Relaxed structures from a DFT study of an adatom of H on the Se face on free-standing monolayer WSSe (Janus 2H)

They can include metastable forms and reference structures, such as a clean host or a free molecule. Learned potentials proposed many of the starting structures, and made any amorphous part.

A slab (HS36Se36W36, charge +2, net moment 1 μB), relaxed in r2SCAN+rVV10:
109
Lattice="19.4011 0 0 -9.7005 16.8018 0 0 0 19" pbc="T T F"
H 9.566 16.694 7.815
Se 3.252 1.877 7.927
Se 6.474 1.869 7.947
Se 12.925 1.871 7.943
Se 16.15 1.882 7.92
Se 0.004 1.968 7.906
Se -1.623 4.694 7.934
Se 1.624 4.693 7.936
Se 4.857 4.677 7.949
Se 14.544 4.679 7.946
Se 4.845 10.265 7.95
Se 8.084 10.256 7.945
Se 11.319 10.257 7.945
Se -6.446 13.048 7.937
Se 6.446 13.042 7.932
Se 3.227 13.063 7.948
Se 9.705 13.05 7.918
Se -7.992 15.819 7.9
Se 7.963 15.798 7.874
Se -4.822 15.868 7.938
Se 4.817 15.869 7.931
Se 9.699 1.872 7.954
Se 8.088 4.668 7.954
Se 11.312 4.669 7.953
Se -3.238 7.474 7.951
Se 0 7.481 7.952
Se 3.238 7.473 7.952
Se 6.465 7.466 7.953
Se 9.701 7.468 7.952
Se 12.936 7.467 7.952
Se -4.845 10.267 7.951
Se -1.613 10.269 7.957
Se 1.613 10.268 7.956
Se -3.227 13.063 7.951
Se 0 13.071 7.956
Se -1.609 15.868 7.954
Se 1.606 15.868 7.952
W 3.243 0.003 9.624
W 6.476 0.002 9.649
W 12.925 0.004 9.645
W 16.157 0.005 9.615
W 19.398 -0.001 9.575
W 1.63 2.81 9.624
W 4.854 2.807 9.642
W 14.547 2.807 9.637
W 17.772 2.81 9.62
W -3.232 5.602 9.646
W 0 5.609 9.642
W 3.232 5.602 9.648
W 6.471 11.192 9.645
W 9.701 11.206 9.636
W 12.93 11.192 9.646
W -8.079 13.989 9.62
W -4.846 14.007 9.642
W 4.848 14.008 9.638
W 8.081 13.987 9.615
W 9.7 0.011 9.655
W 8.078 2.799 9.654
W 11.323 2.8 9.652
W 6.475 5.599 9.654
W 9.7 5.61 9.655
W 12.926 5.599 9.652
W -4.852 8.409 9.654
W -1.625 8.399 9.655
W 1.625 8.399 9.655
W 4.852 8.408 9.654
W 8.079 8.396 9.652
W 11.322 8.396 9.652
W -3.228 11.198 9.654
W 0 11.211 9.658
W 3.23 11.198 9.653
W -1.622 14 9.655
W 1.623 14 9.653
S -0.001 1.86 11.126
S -8.094 15.872 11.128
S 8.088 15.87 11.123
S 3.229 1.863 11.161
S 6.462 1.869 11.18
S 9.701 1.874 11.184
S 12.94 1.869 11.177
S 16.171 1.863 11.154
S -1.616 4.662 11.167
S 1.615 4.662 11.17
S 4.85 4.668 11.178
S 8.087 4.667 11.184
S 11.315 4.667 11.183
S 14.551 4.667 11.175
S -3.238 7.464 11.182
S 0 7.467 11.179
S 3.238 7.465 11.183
S 6.466 7.467 11.184
S 9.701 7.473 11.184
S 12.935 7.466 11.183
S -4.853 10.272 11.182
S -1.615 10.267 11.185
S 1.616 10.268 11.184
S 4.854 10.273 11.182
S 8.09 10.27 11.175
S 11.311 10.27 11.175
S -6.471 13.07 11.165
S -3.241 13.07 11.181
S 0.001 13.075 11.185
S 3.243 13.072 11.178
S 6.473 13.071 11.162
S 9.7 13.078 11.156
S -4.855 15.875 11.169
S -1.615 15.871 11.183
S 1.617 15.871 11.181
S 4.857 15.878 11.163

A slab (HS36Se36W36, charge +1), relaxed in r2SCAN+rVV10:
109
Lattice="19.4011 0 0 -9.7005 16.8018 0 0 0 19" pbc="T T F"
H 19.299 0.007 7.82
Se 3.252 1.876 7.923
Se 6.477 1.87 7.944
Se 9.7 1.868 7.949
Se 12.923 1.87 7.942
Se 16.15 1.879 7.919
Se 0.003 1.982 7.896
Se -1.627 4.695 7.932
Se 1.628 4.694 7.934
Se 4.858 4.674 7.944
Se 8.087 4.669 7.949
Se 11.314 4.669 7.948
Se 14.543 4.675 7.942
Se -3.236 7.475 7.947
Se 0.001 7.477 7.946
Se 3.237 7.474 7.948
Se 6.468 7.466 7.949
Se 9.701 7.464 7.948
Se 12.933 7.467 7.948
Se -4.845 10.262 7.948
Se 4.846 10.261 7.947
Se 8.082 10.257 7.942
Se 11.321 10.257 7.943
Se -6.448 13.047 7.934
Se 6.448 13.043 7.932
Se 9.704 13.047 7.921
Se -3.224 13.063 7.947
Se 3.225 13.063 7.946
Se -7.994 15.818 7.905
Se 7.975 15.805 7.887
Se -4.822 15.864 7.935
Se -1.61 15.867 7.948
Se 1.609 15.867 7.947
Se 4.819 15.864 7.931
Se -1.615 10.268 7.951
Se 1.616 10.268 7.951
Se 0 13.066 7.951
W 3.248 0.003 9.621
W 6.474 0.003 9.644
W 9.701 0.002 9.649
W 12.927 0.003 9.641
W 16.153 0.004 9.616
W 19.399 0 9.577
W 1.628 2.81 9.62
W 4.854 2.802 9.637
W 8.086 2.803 9.648
W 11.316 2.803 9.647
W 14.547 2.802 9.634
W 17.774 2.811 9.617
W 0 5.604 9.637
W 3.24 5.604 9.643
W 6.47 5.601 9.648
W 9.701 5.601 9.649
W 12.931 5.601 9.647
W 16.162 5.605 9.642
W -1.617 8.401 9.648
W 1.618 8.401 9.649
W 4.853 8.4 9.649
W 8.085 8.398 9.647
W 11.317 8.398 9.647
W 14.549 8.4 9.648
W -3.233 11.2 9.649
W 3.234 11.2 9.648
W 6.467 11.194 9.642
W 9.701 11.197 9.635
W 12.935 11.194 9.643
W -4.846 13.999 9.638
W -1.615 14.002 9.649
W 1.616 14.002 9.648
W 4.848 14 9.636
W 8.082 13.987 9.617
W 11.322 13.988 9.62
W 0.001 11.201 9.651
S -0.001 1.862 11.125
S -8.089 15.871 11.126
S 8.086 15.87 11.124
S 3.23 1.864 11.157
S 6.466 1.869 11.174
S 9.701 1.869 11.179
S 12.936 1.87 11.172
S 16.172 1.864 11.153
S -1.619 4.663 11.163
S 1.619 4.663 11.164
S 4.852 4.665 11.174
S 8.085 4.668 11.18
S 11.317 4.667 11.179
S 14.55 4.664 11.172
S -3.235 7.466 11.178
S 0 7.463 11.175
S 3.236 7.466 11.179
S 6.47 7.467 11.18
S 9.701 7.467 11.18
S 12.933 7.466 11.179
S -4.852 10.267 11.178
S -1.617 10.267 11.18
S 1.619 10.267 11.18
S 4.853 10.267 11.178
S 8.087 10.268 11.173
S 11.315 10.268 11.173
S -6.47 13.068 11.164
S -3.236 13.069 11.176
S 0.001 13.069 11.18
S 3.238 13.07 11.175
S 6.473 13.069 11.162
S 9.701 13.073 11.155
S -4.851 15.871 11.165
S -1.616 15.87 11.179
S 1.618 15.871 11.178
S 4.853 15.873 11.162

A slab (HS36Se36W36, charge +1), relaxed in r2SCAN+rVV10:
109
Lattice="19.4011 0 0 -9.7005 16.8018 0 0 0 19" pbc="T T F"
H 8.085 15.868 7.217
Se 0.013 1.894 8.535
Se 3.245 1.874 8.545
Se 6.471 1.869 8.547
Se 9.697 1.868 8.547
Se 12.924 1.873 8.545
Se 16.157 1.894 8.535
Se 1.622 4.679 8.546
Se 4.853 4.67 8.547
Se 8.084 4.667 8.548
Se 11.315 4.67 8.547
Se 14.546 4.679 8.546
Se 6.466 7.464 8.547
Se 9.701 7.464 8.547
Se 12.935 7.468 8.55
Se 4.843 10.258 8.546
Se 8.083 10.255 8.545
Se 11.324 10.257 8.546
Se 6.449 13.044 8.535
Se 9.719 13.044 8.535
Se -8.053 15.865 8.535
Se -4.837 15.868 8.546
Se -1.616 15.868 8.55
Se 1.604 15.868 8.546
Se 4.821 15.864 8.535
Se -1.617 4.674 8.551
Se -3.233 7.47 8.552
Se -0.001 7.47 8.552
Se 3.232 7.468 8.55
Se -4.847 10.267 8.551
Se -1.616 10.268 8.555
Se 1.614 10.267 8.552
Se -6.46 13.065 8.55
Se -3.231 13.066 8.551
Se -0.002 13.066 8.552
Se 3.227 13.065 8.551
Se 8.085 15.868 8.695
W 0.064 0.036 10.24
W 3.245 0 10.242
W 6.47 0.003 10.248
W 9.698 0.003 10.248
W 12.924 0 10.242
W 16.106 0.036 10.24
W -1.616 2.796 10.244
W 1.622 2.81 10.242
W 4.856 2.804 10.246
W 8.084 2.802 10.247
W 11.312 2.804 10.245
W 14.546 2.81 10.242
W 0.004 5.602 10.249
W 3.238 5.602 10.248
W 6.468 5.6 10.247
W 9.7 5.6 10.247
W 12.93 5.602 10.248
W 16.164 5.602 10.249
W 4.851 8.397 10.248
W 8.084 8.395 10.246
W 11.316 8.397 10.248
W 3.234 11.198 10.249
W 6.461 11.192 10.242
W 9.706 11.192 10.242
W 12.934 11.197 10.248
W 8.084 13.929 10.24
W -8.087 14.003 10.242
W -4.846 14.004 10.248
W 1.614 14.005 10.249
W 4.854 14.003 10.244
W -4.851 8.401 10.251
W -1.617 8.4 10.253
W 1.617 8.401 10.251
W -3.234 11.202 10.252
W 0.001 11.202 10.253
W -1.617 14.002 10.251
S 8.085 15.868 11.714
S 0.012 1.878 11.781
S 3.239 1.87 11.772
S 6.469 1.869 11.779
S 9.699 1.87 11.778
S 12.93 1.87 11.772
S 16.157 1.878 11.78
S -1.617 4.664 11.774
S 1.622 4.67 11.779
S 4.854 4.668 11.779
S 8.084 4.667 11.778
S 11.315 4.668 11.779
S 14.546 4.67 11.778
S -3.235 7.466 11.782
S 0.001 7.467 11.782
S 3.235 7.467 11.78
S 6.468 7.465 11.779
S 9.699 7.465 11.779
S 12.932 7.467 11.78
S -4.852 10.268 11.781
S -1.617 10.268 11.783
S 1.618 10.268 11.782
S 4.85 10.262 11.779
S 8.084 10.262 11.772
S 11.317 10.263 11.778
S -6.469 13.07 11.773
S -3.234 13.07 11.782
S 0.001 13.07 11.782
S 3.236 13.07 11.774
S 6.463 13.052 11.78
S 9.706 13.053 11.78
S -8.067 15.872 11.78
S -4.845 15.871 11.778
S -1.617 15.871 11.78
S 1.613 15.872 11.778
S 4.835 15.872 11.78

A slab (HS36Se36W36, net moment 1 μB), relaxed in r2SCAN+rVV10:
109
Lattice="19.4011 0 0 -9.7005 16.8018 0 0 0 19" pbc="T T F"
H 9.187 15.235 7.281
Se 8.142 15.838 8.313
Se 0.002 1.884 8.432
Se 3.246 1.869 8.448
Se 1.622 4.673 8.45
Se 4.851 10.266 8.45
Se 8.091 10.261 8.448
Se 9.719 13.044 8.435
Se -6.452 13.063 8.446
Se 6.456 13.063 8.432
Se -8.05 15.87 8.435
Se 6.477 1.868 8.462
Se 9.708 1.869 8.471
Se 12.937 1.869 8.481
Se 16.162 1.853 8.482
Se -1.619 4.666 8.46
Se 4.858 4.668 8.456
Se 8.091 4.667 8.464
Se 11.323 4.666 8.471
Se 14.552 4.664 8.47
Se -3.23 7.466 8.463
Se 0.002 7.469 8.455
Se 3.238 7.469 8.453
Se 6.473 7.466 8.456
Se 9.708 7.464 8.462
Se 12.94 7.464 8.465
Se -4.842 10.265 8.46
Se -1.612 10.268 8.459
Se 1.62 10.27 8.455
Se 11.328 10.26 8.455
Se -3.224 13.068 8.46
Se 0.006 13.072 8.462
Se 3.237 13.077 8.459
Se -4.835 15.869 8.455
Se -1.608 15.871 8.465
Se 1.623 15.874 8.47
Se 4.863 15.886 8.481
W 3.245 0.003 10.149
W 1.622 2.798 10.14
W 6.475 11.203 10.14
W 9.707 11.196 10.149
W -8.077 14.001 10.132
W 8.093 14.008 10.101
W -9.698 16.796 10.101
W 6.473 0.001 10.16
W 9.704 0.001 10.168
W 12.932 0 10.177
W 16.139 0.02 10.223
W -1.611 2.793 10.153
W 4.855 2.802 10.154
W 8.088 2.802 10.165
W 11.319 2.803 10.174
W 14.553 2.808 10.177
W -3.23 5.601 10.163
W 0.005 5.601 10.151
W 3.238 5.601 10.151
W 6.471 5.602 10.157
W 9.704 5.602 10.165
W 12.938 5.603 10.168
W -4.845 8.402 10.161
W -1.611 8.401 10.157
W 1.622 8.402 10.152
W 4.856 8.402 10.151
W 8.088 8.402 10.154
W 11.323 8.401 10.16
W -6.462 11.202 10.153
W -3.228 11.202 10.158
W 0.006 11.202 10.157
W 3.239 11.203 10.151
W -4.845 14.002 10.152
W -1.611 14.002 10.161
W 1.621 14.004 10.163
W 4.862 14.006 10.152
S 8.101 15.862 11.646
S 0.01 1.848 11.659
S 3.233 1.867 11.678
S 6.467 1.868 11.69
S 9.7 1.868 11.699
S 12.934 1.87 11.705
S 16.174 1.889 11.719
S -1.606 4.663 11.683
S 1.621 4.662 11.676
S 4.852 4.668 11.684
S 8.084 4.67 11.692
S 11.319 4.673 11.699
S 14.556 4.677 11.701
S -3.226 7.47 11.69
S 0.008 7.466 11.683
S 3.239 7.468 11.681
S 6.47 7.471 11.684
S 9.702 7.473 11.69
S 12.939 7.473 11.694
S -4.847 10.272 11.687
S -1.61 10.268 11.687
S 1.625 10.268 11.683
S 4.86 10.273 11.676
S 8.086 10.273 11.678
S 11.321 10.273 11.685
S -6.47 13.074 11.677
S -3.232 13.069 11.687
S 0.005 13.066 11.69
S 3.246 13.067 11.683
S 6.491 13.075 11.659
S 9.696 13.08 11.657
S -8.093 15.872 11.657
S -4.849 15.868 11.685
S -1.616 15.867 11.693
S 1.614 15.865 11.701
S 4.837 15.857 11.719

A slab (HS36Se36W36, net moment 1 μB), relaxed in r2SCAN+rVV10:
109
Lattice="19.4011 0 0 -9.7005 16.8018 0 0 0 19" pbc="T T F"
H 0.008 0.006 7.83
Se 3.256 1.88 7.901
Se 6.479 1.87 7.932
Se 9.7 1.867 7.937
Se 12.92 1.87 7.933
Se 16.143 1.88 7.902
Se -0.002 2 7.88
Se -1.628 4.701 7.922
Se 1.626 4.7 7.922
Se 4.858 4.677 7.932
Se 8.086 4.669 7.937
Se 11.314 4.669 7.938
Se 14.541 4.677 7.933
Se -3.236 7.476 7.939
Se -0.001 7.483 7.934
Se 3.234 7.477 7.938
Se 6.466 7.467 7.937
Se 9.7 7.464 7.938
Se 12.933 7.467 7.938
Se -4.844 10.261 7.938
Se -1.615 10.269 7.941
Se 1.614 10.269 7.941
Se 4.842 10.262 7.938
Se 8.079 10.255 7.932
Se 11.32 10.255 7.933
Se -6.444 13.043 7.922
Se 6.443 13.043 7.922
Se 9.7 13.041 7.902
Se -3.221 13.06 7.934
Se -0.001 13.065 7.941
Se 3.219 13.06 7.934
Se -7.97 15.801 7.88
Se 7.97 15.803 7.881
Se -4.818 15.86 7.922
Se -1.609 15.865 7.938
Se 1.608 15.865 7.938
Se 4.816 15.861 7.922
W 0.001 0.001 9.537
W 3.259 0.017 9.6
W 6.475 0 9.63
W 9.7 0.003 9.639
W 12.925 0 9.63
W 16.139 0.017 9.601
W 1.644 2.815 9.6
W 4.852 2.801 9.622
W 8.088 2.803 9.635
W 11.312 2.803 9.635
W 14.547 2.802 9.623
W 17.755 2.815 9.601
W -3.239 5.608 9.631
W -0.001 5.615 9.625
W 3.237 5.608 9.63
W 6.471 5.603 9.634
W 9.7 5.601 9.637
W 12.928 5.603 9.635
W -1.616 8.404 9.638
W 1.615 8.404 9.638
W 4.852 8.399 9.638
W 8.083 8.395 9.635
W 11.316 8.395 9.635
W 14.548 8.399 9.639
W -6.464 11.194 9.63
W -3.231 11.201 9.638
W -0.001 11.201 9.64
W 3.229 11.201 9.637
W 6.462 11.194 9.63
W 9.7 11.198 9.622
W -4.839 13.994 9.625
W -1.615 13.999 9.637
W 1.614 13.999 9.638
W 4.837 13.995 9.625
W 8.084 13.969 9.601
W 11.315 13.969 9.601
S -0.001 1.862 11.091
S 3.233 1.867 11.142
S 16.166 1.867 11.143
S -1.618 4.665 11.147
S 1.617 4.664 11.146
S -6.47 13.068 11.146
S 6.469 13.068 11.146
S 9.7 13.067 11.142
S -8.089 15.87 11.09
S -4.853 15.871 11.146
S 4.851 15.87 11.147
S 8.088 15.871 11.09
S 6.466 1.869 11.157
S 9.699 1.869 11.167
S 12.933 1.869 11.158
S 4.851 4.666 11.157
S 8.083 4.667 11.166
S 11.316 4.667 11.166
S 14.549 4.666 11.158
S -3.235 7.468 11.166
S -0.001 7.468 11.165
S 3.233 7.467 11.165
S 6.468 7.466 11.167
S 9.699 7.467 11.166
S 12.931 7.466 11.167
S -4.851 10.267 11.166
S -1.618 10.268 11.17
S 1.616 10.268 11.169
S 4.85 10.267 11.165
S 8.084 10.267 11.157
S 11.315 10.267 11.157
S -3.234 13.068 11.165
S -0.001 13.068 11.17
S 3.232 13.068 11.165
S -1.617 15.869 11.165
S 1.616 15.869 11.166

A slab (HS36Se36W36, charge +1), relaxed in HSE06:
109
Lattice="19.3317 0 0 -9.6658 16.7417 0 0 0 19" pbc="T T F"
H 9.586 16.707 7.819
Se 3.241 1.87 7.932
Se 16.091 1.873 7.929
Se 0.001 1.97 7.907
Se -1.622 4.679 7.94
Se 1.621 4.677 7.942
Se -6.424 12.999 7.941
Se 6.424 12.997 7.939
Se 9.668 13 7.928
Se -7.96 15.761 7.912
Se -4.803 15.807 7.943
Se 4.801 15.808 7.94
Se 7.943 15.751 7.896
Se 6.454 1.863 7.953
Se 9.665 1.862 7.958
Se 12.876 1.864 7.951
Se 4.841 4.658 7.952
Se 8.057 4.652 7.958
Se 11.273 4.653 7.957
Se 14.49 4.659 7.951
Se -3.225 7.448 7.955
Se 3.224 7.447 7.956
Se 6.444 7.44 7.957
Se 9.665 7.438 7.957
Se 12.886 7.441 7.957
Se 0 7.451 7.954
Se -4.828 10.226 7.955
Se -1.609 10.232 7.959
Se 1.609 10.232 7.959
Se 4.827 10.225 7.956
Se 8.052 10.22 7.95
Se 11.279 10.221 7.951
Se -3.213 13.017 7.955
Se 0 13.02 7.959
Se 3.213 13.017 7.954
Se -1.604 15.811 7.957
Se 1.603 15.811 7.956
W 3.237 0.003 9.625
W 6.451 0.003 9.648
W 12.881 0.004 9.646
W 16.095 0.005 9.621
W 19.329 0 9.578
W 1.62 2.8 9.623
W 4.836 2.792 9.641
W 14.495 2.793 9.639
W 17.711 2.801 9.622
W 0 5.584 9.641
W 3.227 5.584 9.647
W 16.104 5.585 9.645
W 6.443 11.154 9.645
W 9.665 11.158 9.638
W 12.888 11.155 9.646
W -4.829 13.949 9.641
W 8.051 13.939 9.619
W 11.282 13.939 9.622
W 4.83 13.95 9.64
W 9.666 0.002 9.654
W 8.057 2.793 9.652
W 11.275 2.793 9.652
W 6.446 5.581 9.652
W 9.666 5.581 9.654
W 12.885 5.582 9.651
W -1.612 8.371 9.652
W 1.612 8.371 9.652
W 4.834 8.37 9.653
W 8.055 8.369 9.651
W 11.275 8.369 9.651
W 14.497 8.37 9.652
W -3.222 11.16 9.652
W 0 11.161 9.655
W 3.222 11.16 9.652
W -1.61 13.952 9.653
W 1.61 13.953 9.652
S -0.001 1.855 11.125
S -8.061 15.815 11.124
S 8.058 15.814 11.123
S 3.218 1.858 11.157
S 6.442 1.863 11.175
S 9.666 1.863 11.18
S 12.89 1.863 11.173
S 16.114 1.859 11.154
S -1.614 4.647 11.163
S 1.612 4.647 11.163
S 4.834 4.648 11.174
S 14.498 4.648 11.173
S 8.055 4.651 11.181
S 11.276 4.651 11.18
S -3.224 7.44 11.178
S 0 7.437 11.175
S 3.223 7.439 11.178
S 6.445 7.44 11.18
S 9.666 7.441 11.18
S 12.886 7.441 11.179
S -4.835 10.231 11.178
S -1.612 10.23 11.18
S 1.612 10.231 11.18
S 4.835 10.231 11.178
S 8.058 10.232 11.173
S 11.273 10.232 11.173
S -6.448 13.021 11.163
S -3.224 13.023 11.176
S 0.001 13.022 11.181
S 3.226 13.024 11.175
S 6.449 13.023 11.161
S 9.666 13.027 11.153
S -4.834 15.814 11.165
S -1.611 15.814 11.179
S 1.612 15.814 11.179
S 4.835 15.816 11.163

A slab (HS36Se36W36, charge +1), relaxed in HSE06:
109
Lattice="19.3317 0 0 -9.6658 16.7417 0 0 0 19" pbc="T T F"
H 8.053 15.812 7.225
Se 0.013 1.889 8.538
Se 3.233 1.866 8.549
Se 12.877 1.866 8.548
Se 16.098 1.889 8.538
Se 1.617 4.662 8.548
Se 14.493 4.662 8.549
Se 4.826 10.22 8.548
Se 8.056 10.218 8.549
Se 11.285 10.22 8.549
Se 6.426 12.996 8.538
Se 9.685 12.996 8.538
Se -8.024 15.808 8.538
Se -4.819 15.81 8.549
Se 1.598 15.81 8.548
Se 4.802 15.808 8.538
Se 6.448 1.861 8.551
Se 9.662 1.862 8.551
Se -1.611 4.658 8.553
Se 4.837 4.653 8.551
Se 8.055 4.65 8.552
Se 11.274 4.653 8.551
Se -3.221 7.444 8.553
Se 0 7.444 8.553
Se 3.222 7.441 8.552
Se 6.444 7.436 8.551
Se 9.667 7.437 8.551
Se 12.889 7.441 8.553
Se -4.83 10.23 8.553
Se -1.61 10.231 8.555
Se 1.609 10.23 8.553
Se -6.437 13.017 8.553
Se -3.219 13.019 8.553
Se -0.002 13.019 8.553
Se 3.216 13.017 8.553
Se -1.611 15.811 8.552
Se 8.055 15.811 8.698
W 0.062 0.036 10.238
W 3.234 -0.001 10.24
W 6.447 0.002 10.247
W 9.663 0.002 10.246
W 12.877 -0.001 10.24
W 16.048 0.036 10.238
W -1.611 2.787 10.241
W 1.616 2.8 10.24
W 4.839 2.793 10.245
W 8.055 2.791 10.247
W 11.272 2.793 10.245
W 14.494 2.8 10.241
W 0.004 5.582 10.246
W 3.226 5.582 10.246
W 6.445 5.58 10.247
W 9.666 5.58 10.247
W 12.885 5.582 10.247
W 16.107 5.582 10.246
W -4.832 8.371 10.248
W -1.61 8.37 10.249
W 1.612 8.371 10.248
W 4.834 8.367 10.246
W 8.055 8.364 10.245
W 11.277 8.367 10.247
W -3.222 11.161 10.249
W 0.001 11.161 10.249
W 3.223 11.157 10.246
W 6.438 11.152 10.241
W 9.673 11.152 10.241
W 12.888 11.157 10.246
W 8.055 13.88 10.238
W -8.058 13.953 10.241
W -4.829 13.953 10.246
W -1.611 13.951 10.248
W 1.608 13.953 10.246
W 4.836 13.953 10.241
S 8.055 15.812 11.708
S 0.012 1.872 11.774
S 3.227 1.863 11.767
S 6.446 1.862 11.774
S 9.665 1.862 11.774
S 12.884 1.862 11.767
S 16.099 1.872 11.775
S -1.61 4.648 11.768
S 1.616 4.654 11.773
S 4.836 4.651 11.774
S 8.055 4.65 11.774
S 11.275 4.651 11.775
S 14.495 4.654 11.773
S -3.222 7.44 11.775
S 0.001 7.44 11.775
S 3.223 7.44 11.774
S 6.445 7.438 11.774
S 9.665 7.438 11.775
S 12.887 7.44 11.775
S -4.833 10.231 11.775
S -1.61 10.231 11.775
S 1.613 10.23 11.775
S 4.833 10.225 11.773
S 8.055 10.226 11.768
S 11.278 10.225 11.773
S -6.446 13.022 11.768
S -3.222 13.022 11.775
S 0.001 13.022 11.775
S 3.225 13.022 11.768
S 6.44 13.005 11.774
S 9.671 13.005 11.775
S -8.038 15.816 11.775
S -4.827 15.813 11.773
S -1.611 15.812 11.774
S 1.606 15.814 11.773
S 4.817 15.815 11.774

A slab (HS36Se36W36, net moment 1 μB), relaxed in HSE06:
109
Lattice="19.3317 0 0 -9.6658 16.7417 0 0 0 19" pbc="T T F"
H 9.158 15.174 7.285
Se 8.119 15.775 8.287
Se -0.003 1.879 8.428
Se 3.231 1.862 8.443
Se 1.611 4.656 8.446
Se 3.222 7.441 8.449
Se 4.829 10.228 8.446
Se 8.058 10.223 8.443
Se -6.433 13.015 8.442
Se 6.426 13.015 8.428
Se 9.681 12.994 8.431
Se -8.024 15.812 8.431
Se 16.099 1.842 8.485
Se 6.45 1.86 8.458
Se 9.67 1.861 8.469
Se 12.887 1.861 8.482
Se -1.619 4.648 8.457
Se 8.059 4.648 8.461
Se 11.278 4.647 8.469
Se 14.496 4.645 8.469
Se 4.837 4.651 8.452
Se -3.223 7.438 8.46
Se -0.002 7.442 8.451
Se 6.446 7.438 8.452
Se 9.669 7.436 8.458
Se 12.89 7.436 8.462
Se -4.829 10.227 8.456
Se -1.61 10.231 8.456
Se 1.609 10.233 8.451
Se 11.283 10.221 8.452
Se -3.217 13.02 8.456
Se 0.002 13.024 8.459
Se 3.22 13.029 8.457
Se -4.821 15.811 8.451
Se -1.606 15.813 8.462
Se 1.614 15.817 8.469
Se 4.844 15.83 8.485
W 3.229 0.002 10.139
W -1.608 2.784 10.146
W 1.612 2.787 10.131
W 4.833 2.791 10.145
W 0 5.58 10.143
W 3.223 5.58 10.142
W 6.444 5.581 10.149
W -1.61 8.37 10.149
W 1.611 8.371 10.143
W 4.834 8.371 10.142
W 8.055 8.371 10.145
W -6.443 11.161 10.144
W -3.221 11.161 10.15
W 0.001 11.161 10.149
W 3.222 11.161 10.142
W 6.447 11.161 10.131
W 9.668 11.154 10.14
W -8.052 13.95 10.123
W -4.833 13.951 10.144
W 4.841 13.952 10.146
W 8.06 13.958 10.089
W 9.663 16.735 10.089
W 6.445 -0.001 10.151
W 9.664 0 10.161
W 16.072 0.022 10.229
W 8.054 2.791 10.157
W 11.274 2.792 10.168
W 14.497 2.797 10.174
W -3.223 5.58 10.156
W 9.665 5.581 10.157
W 12.887 5.582 10.161
W -4.832 8.371 10.153
W 11.278 8.37 10.152
W -1.61 13.951 10.153
W 1.611 13.953 10.156
W 3.215 16.74 10.174
S 0.007 1.839 11.646
S 6.466 13.026 11.646
S 9.655 13.034 11.643
S -8.071 15.815 11.643
S 8.069 15.803 11.635
S 3.217 1.86 11.665
S 6.439 1.86 11.677
S 9.659 1.86 11.689
S 12.883 1.863 11.697
S 16.113 1.888 11.715
S -1.604 4.647 11.672
S 1.611 4.644 11.664
S 4.83 4.651 11.672
S 8.051 4.653 11.681
S 11.274 4.656 11.689
S 14.499 4.662 11.692
S -3.219 7.443 11.679
S 0.003 7.439 11.671
S 3.223 7.44 11.668
S 6.442 7.443 11.672
S 9.663 7.445 11.678
S 12.888 7.446 11.682
S -4.834 10.234 11.675
S -1.609 10.23 11.675
S 1.615 10.229 11.671
S 4.839 10.235 11.664
S 8.053 10.236 11.666
S 11.276 10.236 11.672
S -6.452 13.026 11.665
S -3.225 13.021 11.675
S 0 13.018 11.679
S 3.229 13.017 11.672
S -4.837 15.81 11.672
S -1.616 15.809 11.682
S 1.601 15.806 11.692
S 4.81 15.795 11.714

A slab (HS36Se36W36, charge -1), relaxed in r2SCAN+rVV10:
109
Lattice="19.4011 0 0 -9.7005 16.8018 0 0 0 19" pbc="T T F"
H 9.701 14.502 7.256
Se 9.701 13.166 8.285
Se -6.459 13.053 8.448
Se 6.46 13.053 8.449
Se -8.079 15.884 8.43
Se 8.079 15.884 8.431
Se 0 1.882 8.452
Se 3.237 1.871 8.467
Se 6.469 1.87 8.478
Se 9.701 1.871 8.481
Se 12.933 1.87 8.478
Se 16.165 1.871 8.467
Se -1.619 4.673 8.472
Se 1.62 4.673 8.472
Se 4.855 4.672 8.48
Se 8.087 4.672 8.488
Se 11.315 4.672 8.488
Se 14.547 4.672 8.48
Se -3.239 7.47 8.478
Se 0 7.469 8.473
Se 3.24 7.47 8.478
Se 6.478 7.475 8.489
Se 9.701 7.474 8.505
Se 12.924 7.475 8.489
Se -4.863 10.265 8.48
Se -1.618 10.266 8.469
Se 1.619 10.266 8.469
Se 4.864 10.265 8.481
Se 8.122 10.286 8.51
Se 11.279 10.286 8.51
Se -3.234 13.065 8.468
Se 0 13.068 8.47
Se 3.235 13.065 8.468
Se -4.853 15.874 8.464
Se -1.617 15.87 8.473
Se 1.618 15.87 8.473
Se 4.854 15.874 8.465
W 0 0.001 10.131
W 8.12 13.998 10.1
W 11.282 13.997 10.099
W 3.231 0.004 10.167
W 6.464 -0.002 10.17
W 9.701 -0.001 10.172
W 12.938 -0.002 10.17
W 16.17 0.004 10.167
W -1.616 2.801 10.162
W 1.617 2.801 10.162
W 4.848 2.801 10.173
W 8.083 2.8 10.18
W 11.319 2.8 10.18
W 14.554 2.801 10.173
W -3.233 5.602 10.174
W 0 5.602 10.169
W 3.233 5.602 10.174
W 6.466 5.602 10.184
W 9.701 5.599 10.191
W 12.935 5.602 10.184
W -4.85 8.401 10.181
W -1.616 8.402 10.171
W 1.617 8.402 10.171
W 4.851 8.401 10.181
W 8.081 8.402 10.201
W 11.321 8.402 10.201
W -3.234 11.199 10.167
W 0 11.2 10.166
W 3.235 11.199 10.167
W 6.48 11.196 10.179
W 12.922 11.196 10.178
W -4.856 14.005 10.156
W -1.618 14 10.166
W 1.619 14 10.167
W 4.857 14.005 10.156
W 9.701 11.193 10.266
S 0 1.855 11.682
S 3.227 1.865 11.698
S 6.462 1.863 11.703
S 9.701 1.862 11.706
S 12.939 1.863 11.703
S 16.175 1.865 11.698
S -1.613 4.663 11.698
S 1.614 4.663 11.698
S 4.845 4.665 11.706
S 8.08 4.663 11.714
S 11.322 4.663 11.714
S 14.556 4.665 11.706
S -3.228 7.468 11.705
S 0 7.468 11.7
S 3.229 7.468 11.705
S 6.458 7.464 11.72
S 9.701 7.463 11.725
S 12.943 7.464 11.719
S -4.849 10.275 11.703
S -1.616 10.27 11.698
S 1.616 10.27 11.698
S 4.85 10.275 11.703
S 8.063 10.261 11.744
S 11.339 10.261 11.743
S -6.49 13.084 11.67
S -3.243 13.069 11.69
S 0 13.067 11.695
S 3.244 13.069 11.69
S 6.491 13.084 11.67
S 9.701 13.1 11.689
S -8.098 15.85 11.663
S 8.099 15.85 11.664
S -4.858 15.863 11.693
S -1.619 15.865 11.698
S 1.62 15.865 11.699
S 4.859 15.863 11.693
